Relaxed structures: In0.3125Ga0.6875As0.75Sb0.25/In0.375Al0.375Ga0.25As on InP(001)

Each layer is strained to the substrate's lattice, and an alloy is one quasirandom cell.

A superlattice of the two layers (Al7As42Ga21In20Sb6), relaxed in r2SCAN:
96
Lattice="8.3226 0 0 0 8.3226 0 0 0 35.0078" pbc="T T T"
Ga 4.194 0.018 0.728
Ga 0.041 4.15 0.699
Ga 4.119 4.121 0.737
In 8.271 8.318 0.757
As 2.195 0.043 2.093
As 2.08 4.101 2.098
As 6.104 8.254 2.238
Sb 6.239 4.224 2.261
In 2.2 6.255 3.597
In 2.126 2.043 3.742
In 6.203 1.963 3.85
Ga 6.097 6.36 3.756
Sb 8.263 6.391 5.176
As 0.031 1.893 5.295
As 4.202 6.295 5.304
As 4.136 2.053 5.417
In 8.316 4.082 6.643
Ga 4.174 4.196 6.626
Ga 4.157 8.319 6.81
Ga 0.01 0.042 6.877
As 2.093 0.006 8.221
As 6.236 0.017 8.232
Sb 2.18 4.173 8.267
Sb 6.147 4.161 8.282
Ga 2.12 1.976 9.694
Ga 6.209 1.988 9.712
Ga 2.104 6.363 9.681
Ga 6.222 6.35 9.693
As 0.007 2.11 11.022
As 0.014 6.224 10.996
As 4.161 2.007 11.093
As 4.15 6.319 11.071
Ga 4.096 4.163 12.327
Ga 0.069 4.183 12.376
Ga 4.163 8.321 12.52
In 8.302 8.308 12.577
As 2.116 4.159 13.761
As 2.205 0.008 13.939
Sb 6.206 4.235 13.859
As 6.098 8.257 14.006
In 2.159 2.125 15.436
In 2.237 6.2 15.41
Ga 6.075 6.306 15.449
In 6.187 2.034 15.533
As 0.036 2.075 16.932
Sb 8.228 6.257 16.871
As 4.147 2.091 17.144
As 4.258 6.24 17.099
Ga 4.182 0.013 18.491
In 8.275 4.089 18.541
Al 4.202 4.157 18.474
In 8.317 0.08 18.566
As 2.203 4.173 19.863
As 2.204 8.32 19.934
As 6.134 0.114 20.017
As 6.109 4.049 20.004
In 6.194 6.232 21.447
In 2.153 2.113 21.45
Ga 6.164 2.094 21.487
In 2.141 6.216 21.46
As 8.235 2.18 22.84
As 0.003 6.141 22.937
As 4.247 2.083 23.024
As 4.17 6.241 23.085
In 8.316 0.022 24.338
Al 8.308 4.14 24.338
Al 4.172 0.01 24.365
Al 4.173 4.152 24.368
As 2.088 4.147 25.704
As 6.233 4.16 25.713
As 2.186 0.005 25.789
As 6.143 8.32 25.792
Al 2.122 2.091 27.089
Ga 6.193 2.094 27.088
Al 2.123 6.224 27.098
Ga 6.198 6.224 27.098
As 8.318 2.077 28.319
As 8.313 6.24 28.35
As 4.161 2.095 28.507
As 4.175 6.226 28.538
Ga 4.188 0.021 29.889
In 8.288 0.014 29.891
Al 4.177 4.14 29.894
In 8.3 4.141 29.89
As 2.175 0.005 31.279
As 2.184 4.148 31.28
As 6.142 0.087 31.401
As 6.131 4.062 31.359
Ga 6.189 2.102 32.835
In 2.143 6.238 32.816
In 6.186 6.211 32.846
In 2.116 2.077 32.85
As 8.213 2.155 34.254
As 0.016 6.151 34.307
As 4.259 2.073 34.357
As 4.15 6.23 34.46
